Relaxed structures from a DFT study of the gas-phase reaction Zr(N(CH3)2)4 + cyclo[CH2SiH2CH2SiH2] → Zr(CH2SiH2CH2SiH2N(CH3)2)(N(CH3)2)3; second reactant: a molecular model of a carbosilane ring of two Si, surface modeled: a low-k organosilicate

They can include metastable forms and fragments. Learned potentials proposed many of the starting structures.

A free molecule (10 C, 32 H, 4 N, 2 Si and 1 Zr atoms, singlet), relaxed in ωB97X-D3(BJ):
49
pbc="F F F"
Zr -0.025 -0.073 -0.561
C -0.908 2.037 -0.386
H -2.002 1.859 -0.382
H -0.675 2.493 -1.365
Si -0.501 3.215 0.957
H 0.98 3.368 1.1
H -1.017 4.603 0.752
C -1.183 2.597 2.604
H -0.547 2.928 3.439
H -2.177 3.049 2.761
Si -1.426 0.765 2.654
H -1.655 0.284 4.05
H -2.583 0.34 1.833
N -0.01 -0.097 2.036
C -0.093 -1.534 2.354
H -1.073 -1.929 2.059
H 0.064 -1.713 3.434
H 0.681 -2.086 1.796
C 1.243 0.448 2.586
H 1.249 0.418 3.693
H 1.388 1.486 2.26
H 2.09 -0.146 2.215
C 2.859 -1.575 -0.299
H 3.537 -1.561 0.581
H 2.287 -2.516 -0.256
H 3.504 -1.62 -1.2
N 1.973 -0.441 -0.321
C 2.661 0.829 -0.411
H 3.284 1.049 0.479
H 3.316 0.894 -1.303
H 1.933 1.661 -0.493
C -2.895 -1.506 -0.38
H -3.256 -0.476 -0.235
H -3.297 -2.114 0.458
H -3.354 -1.893 -1.313
N -1.455 -1.535 -0.44
C -0.916 -2.83 -0.787
H -1.344 -3.225 -1.73
H -1.078 -3.591 0.005
H 0.177 -2.763 -0.946
C -1.154 0.206 -3.316
H -1.341 -0.581 -4.075
H -2.006 0.186 -2.614
H -1.187 1.185 -3.837
N 0.097 0 -2.616
C 1.222 -0.017 -3.519
H 2.149 -0.239 -2.972
H 1.358 0.953 -4.042
H 1.105 -0.79 -4.306
